Relaxed structures: I4/mmm Ba2ZrO4(001) on P42/mnm MgF2(100)

5 cells of Ba2ZrO4(001) on 6 of MgF2(100), with [120] along [001]; the film is strained by −1.9% and −2.9% in the plane and +1.9% along its normal. The learned potential PET-MAD placed the film on the substrate, for up to three pairs of terminations. DFT then relaxed up to 6 Å on each side of the interface, with the rest of the substrate held and the rest of the film rigid, and the same atoms of each slab alone.

The interface (30 Ba, 96 F, 48 Mg, 60 O and 15 Zr atoms), relaxed in r2SCAN+rVV10:
249
Lattice="9.08 0 0 0 9.1727 0 0 0 51.84" pbc="T T F"
F -0.001 1.638 6.596
F 3.026 1.638 6.596
F 6.052 1.638 6.596
F -0.001 6.224 6.596
F 3.026 6.224 6.596
F 6.052 6.224 6.596
Mg 1.513 2.237 7.578
Mg 4.539 2.237 7.578
Mg 7.566 2.237 7.578
Mg 1.513 6.823 7.578
Mg 4.539 6.823 7.578
Mg 7.566 6.823 7.578
F 0 3.308 8.425
F 3.026 3.308 8.425
F 6.053 3.308 8.425
F 0 7.894 8.425
F 3.026 7.894 8.425
F 6.053 7.894 8.425
F 1.513 0.953 9.038
F 4.539 0.953 9.038
F 7.566 0.953 9.038
F 1.513 5.539 9.038
F 4.539 5.539 9.038
F 7.566 5.539 9.038
Mg -0.001 0.003 9.916
Mg 3.026 0.003 9.916
Mg 6.053 0.003 9.916
Mg -0.001 4.589 9.916
Mg 3.026 4.589 9.916
Mg 6.053 4.589 9.916
F 1.513 3.659 10.804
F 4.54 3.659 10.804
F 7.566 3.659 10.804
F 1.513 8.246 10.804
F 4.54 8.246 10.804
F 7.566 8.246 10.804
F 0 1.375 11.325
F 3.027 1.375 11.325
F 6.053 1.375 11.325
F 0 5.961 11.325
F 3.027 5.961 11.325
F 6.053 5.961 11.325
Mg 1.513 2.293 12.226
Mg 4.54 2.293 12.226
Mg 7.567 2.293 12.226
Mg 1.513 6.88 12.226
Mg 4.54 6.88 12.226
Mg 7.567 6.88 12.226
F 0 3.198 13.13
F 3.027 3.198 13.13
F 6.053 3.198 13.13
F 0 7.784 13.13
F 3.027 7.784 13.13
F 6.053 7.784 13.13
F 1.513 0.905 13.614
F 4.54 0.905 13.614
F 7.567 0.905 13.614
F 1.513 5.491 13.614
F 4.54 5.491 13.614
F 7.567 5.491 13.614
Mg 0 0 14.519
Mg 3.027 0 14.519
Mg 6.053 0 14.519
Mg 0 4.586 14.519
Mg 3.027 4.586 14.519
Mg 6.053 4.586 14.519
F 1.513 3.682 15.424
F 4.54 3.682 15.424
F 7.567 3.682 15.424
F 1.513 8.268 15.424
F 4.54 8.268 15.424
F 7.567 8.268 15.424
F 0 1.388 15.907
F 3.027 1.388 15.907
F 6.053 1.388 15.907
F 0 5.975 15.907
F 3.027 5.975 15.907
F 6.053 5.975 15.907
Mg 1.513 2.293 16.812
Mg 4.54 2.293 16.812
Mg 7.567 2.293 16.812
Mg 1.513 6.88 16.812
Mg 4.54 6.88 16.812
Mg 7.567 6.88 16.812
F 0 3.198 17.717
F 3.027 3.198 17.717
F 6.053 3.198 17.717
F 0 7.784 17.717
F 3.027 7.784 17.717
F 6.053 7.784 17.717
F 1.513 0.905 18.2
F 4.54 0.905 18.2
F 7.567 0.905 18.2
F 1.513 5.491 18.2
F 4.54 5.491 18.2
F 7.567 5.491 18.2
Mg 0 0 19.105
Mg 3.027 0 19.105
Mg 6.053 0 19.105
Mg 0 4.586 19.105
Mg 3.027 4.586 19.105
Mg 6.053 4.586 19.105
F 4.544 3.644 19.935
F 1.493 3.638 20.01
F 7.583 3.686 19.976
F 1.508 8.216 20.011
F 7.565 8.232 19.987
F 4.526 8.259 20.002
F 6.065 1.381 20.487
F 6.002 5.952 20.535
F 2.998 1.335 20.566
F 0.052 1.367 20.559
F 0.007 5.894 20.598
F 2.984 5.9 20.603
Mg 4.539 2.299 21.335
Mg 7.635 2.369 21.367
Mg 7.523 6.848 21.398
Mg 1.527 2.295 21.524
Mg 1.496 6.857 21.511
Mg 4.467 6.95 21.453
F 6.085 3.288 22.138
F 3.067 3.358 22.127
F 9.028 7.806 22.234
F 6.018 7.905 22.241
F 2.947 7.762 22.389
F 0.041 3.205 22.47
F 7.498 0.973 22.658
F 4.609 5.603 22.859
F 4.505 1.309 22.985
F 7.474 5.79 23.01
F 1.442 1.012 23.151
Mg 5.884 0.143 23.525
Mg 6.179 4.539 23.531
F 1.525 5.502 23.466
Mg 3.198 4.508 23.63
Mg 8.895 9.124 23.551
Mg 2.68 0.176 24.617
F 2.081 3.229 24.576
F 7.557 3.744 24.628
Mg 0.367 4.155 24.567
F 4.445 8.529 24.55
F 4.743 3.956 24.67
F 1.035 8.288 24.741
F 7.351 9.092 24.77
O 2.615 0.444 26.597
O 0.453 4.322 26.589
Ba 8.554 1.216 26.929
Ba 3.417 3.1 26.911
Ba 1.43 6.801 26.92
O 5.974 2.066 26.989
Ba 6.854 4.956 26.972
O 4.231 5.912 26.955
O 7.739 7.511 27.033
Ba 5.195 8.556 27.02
O 1.428 2.192 28.654
O 0.561 8.644 28.818
Zr 2.368 0.397 28.941
O 7.833 3.115 28.881
O 2.378 4.907 28.942
Zr 6.005 2.192 29.023
Zr 0.563 4.023 28.951
Zr 4.174 5.879 28.986
O 3.247 7.729 28.968
Zr 7.834 7.67 29.045
O 6.945 0.359 29.094
O 4.167 1.308 29.094
O 5.13 4.054 29.056
O 8.758 5.841 29.108
O 5.986 6.805 29.204
O 2.275 0.421 31.041
Ba 8.718 1.27 31.038
Ba 3.291 3.146 31.033
O 0.602 3.905 31.047
Ba 6.907 4.938 31.042
Ba 1.477 6.79 31.027
Ba 5.085 8.622 31.041
O 6.051 2.227 31.196
O 4.083 5.867 31.19
O 7.931 7.721 31.216
O 8.722 1.279 33.69
O 3.274 3.114 33.69
O 6.906 4.948 33.69
O 1.458 6.783 33.69
O 5.09 8.617 33.69
Ba 2.367 0.364 33.799
Ba 5.999 2.199 33.799
Ba 0.551 4.033 33.799
Ba 4.183 5.868 33.799
Ba 7.815 7.702 33.799
O 6.905 0.363 35.837
O 4.179 1.279 35.835
Zr 8.722 1.281 35.836
O 1.457 2.198 35.837
Zr 3.274 3.115 35.836
O 7.811 3.114 35.835
O 5.089 4.033 35.837
O 2.363 4.948 35.835
Zr 6.906 4.95 35.836
O 8.721 5.867 35.837
Zr 1.458 6.784 35.836
O 5.995 6.783 35.835
O 3.273 7.702 35.837
O 0.547 8.617 35.835
Zr 5.09 8.619 35.836
Ba 2.367 0.364 37.872
Ba 5.999 2.199 37.872
Ba 0.551 4.033 37.872
Ba 4.183 5.868 37.872
Ba 7.815 7.702 37.872
O 8.722 1.28 37.983
O 3.274 3.115 37.983
O 6.906 4.95 37.983
O 1.458 6.784 37.983
O 5.09 8.619 37.983
O 2.363 0.367 40.51
O 5.995 2.202 40.51
O 0.547 4.036 40.51
O 4.179 5.871 40.51
O 7.811 7.705 40.51
Ba 8.721 1.281 40.623
Ba 3.273 3.116 40.623
Ba 6.905 4.95 40.623
Ba 1.457 6.785 40.623
Ba 5.089 8.619 40.623
Zr 2.363 0.364 42.679
O 6.894 0.359 42.678
O 4.179 1.278 42.676
O 1.446 2.194 42.678
Zr 5.995 2.199 42.679
O 7.811 3.113 42.676
Zr 0.547 4.033 42.679
O 5.078 4.029 42.678
O 2.363 4.947 42.676
Zr 4.179 5.868 42.679
O 8.71 5.863 42.678
O 5.995 6.782 42.676
O 3.262 7.698 42.678
Zr 7.811 7.702 42.679
O 0.547 8.617 42.676
Ba 8.726 1.283 44.689
Ba 3.278 3.118 44.689
Ba 6.91 4.952 44.689
Ba 1.462 6.787 44.689
Ba 5.094 8.621 44.689
O 2.361 0.363 44.774
O 5.992 2.197 44.774
O 0.544 4.032 44.774
O 4.176 5.866 44.774
O 7.809 7.701 44.774

The strained slab of I4/mmm Ba2ZrO4(001) alone (30 Ba, 60 O and 15 Zr atoms), relaxed in r2SCAN+rVV10:
105
Lattice="9.08 0 0 0 9.1727 0 0 0 32" pbc="T T F"
O 2.245 0.376 7.056
Ba 8.605 1.299 7.142
O 5.877 2.211 7.056
Ba 3.157 3.133 7.142
O 0.429 4.045 7.056
Ba 6.789 4.968 7.142
O 4.061 5.88 7.056
Ba 1.341 6.803 7.142
O 7.693 7.714 7.056
Ba 4.973 8.637 7.142
Zr 2.247 0.379 9.152
O 6.785 0.377 9.152
O 4.064 1.293 9.155
O 1.337 2.211 9.152
Zr 5.879 2.213 9.152
O 7.696 3.127 9.155
Zr 0.431 4.048 9.152
O 4.969 4.046 9.152
O 2.248 4.962 9.155
Zr 4.063 5.882 9.152
O 8.601 5.88 9.152
O 5.88 6.796 9.155
O 3.153 7.715 9.152
Zr 7.695 7.717 9.152
O 0.432 8.631 9.155
Ba 8.604 1.296 11.21
Ba 3.156 3.131 11.21
Ba 6.788 4.965 11.21
Ba 1.34 6.8 11.21
Ba 4.972 8.634 11.21
O 2.246 0.378 11.316
O 5.878 2.212 11.316
O 0.43 4.047 11.316
O 4.062 5.881 11.316
O 7.694 7.716 11.316
O 8.603 1.294 13.855
O 3.155 3.129 13.855
O 6.787 4.963 13.855
O 1.339 6.798 13.855
O 4.971 8.633 13.855
Ba 2.248 0.379 13.963
Ba 5.88 2.214 13.963
Ba 0.432 4.048 13.963
Ba 4.064 5.883 13.963
Ba 7.696 7.717 13.963
O 6.786 0.379 16.001
O 4.06 1.294 16
Zr 8.603 1.296 16
O 1.338 2.213 16.001
Zr 3.155 3.13 16
O 7.692 3.129 16
O 4.97 4.048 16.001
O 2.244 4.963 16
Zr 6.787 4.965 16
O 8.602 5.882 16.001
Zr 1.339 6.799 16
O 5.876 6.798 16
O 3.154 7.717 16.001
O 0.428 8.632 16
Zr 4.971 8.634 16
Ba 2.248 0.379 18.037
Ba 5.88 2.214 18.037
Ba 0.432 4.048 18.037
Ba 4.064 5.883 18.037
Ba 7.696 7.717 18.037
O 8.603 1.295 18.147
O 3.155 3.13 18.147
O 6.787 4.965 18.147
O 1.339 6.799 18.147
O 4.971 8.634 18.147
O 2.244 0.382 20.674
O 5.876 2.217 20.674
O 0.428 4.051 20.674
O 4.06 5.886 20.674
O 7.692 7.72 20.674
Ba 8.602 1.296 20.788
Ba 3.154 3.131 20.788
Ba 6.786 4.965 20.788
Ba 1.338 6.8 20.788
Ba 4.97 8.634 20.788
Zr 2.244 0.379 22.844
O 6.775 0.374 22.843
O 4.06 1.293 22.84
O 1.327 2.209 22.843
Zr 5.876 2.213 22.844
O 7.692 3.128 22.84
Zr 0.428 4.048 22.844
O 4.959 4.043 22.843
O 2.244 4.963 22.84
Zr 4.06 5.883 22.844
O 8.591 5.878 22.843
O 5.876 6.797 22.84
O 3.143 7.713 22.843
Zr 7.692 7.717 22.844
O 0.428 8.632 22.84
O 2.242 0.378 24.938
Ba 8.607 1.298 24.854
O 5.874 2.212 24.938
Ba 3.159 3.133 24.854
O 0.426 4.047 24.938
Ba 6.791 4.968 24.854
O 4.058 5.881 24.938
Ba 1.343 6.802 24.854
O 7.69 7.716 24.938
Ba 4.975 8.636 24.854
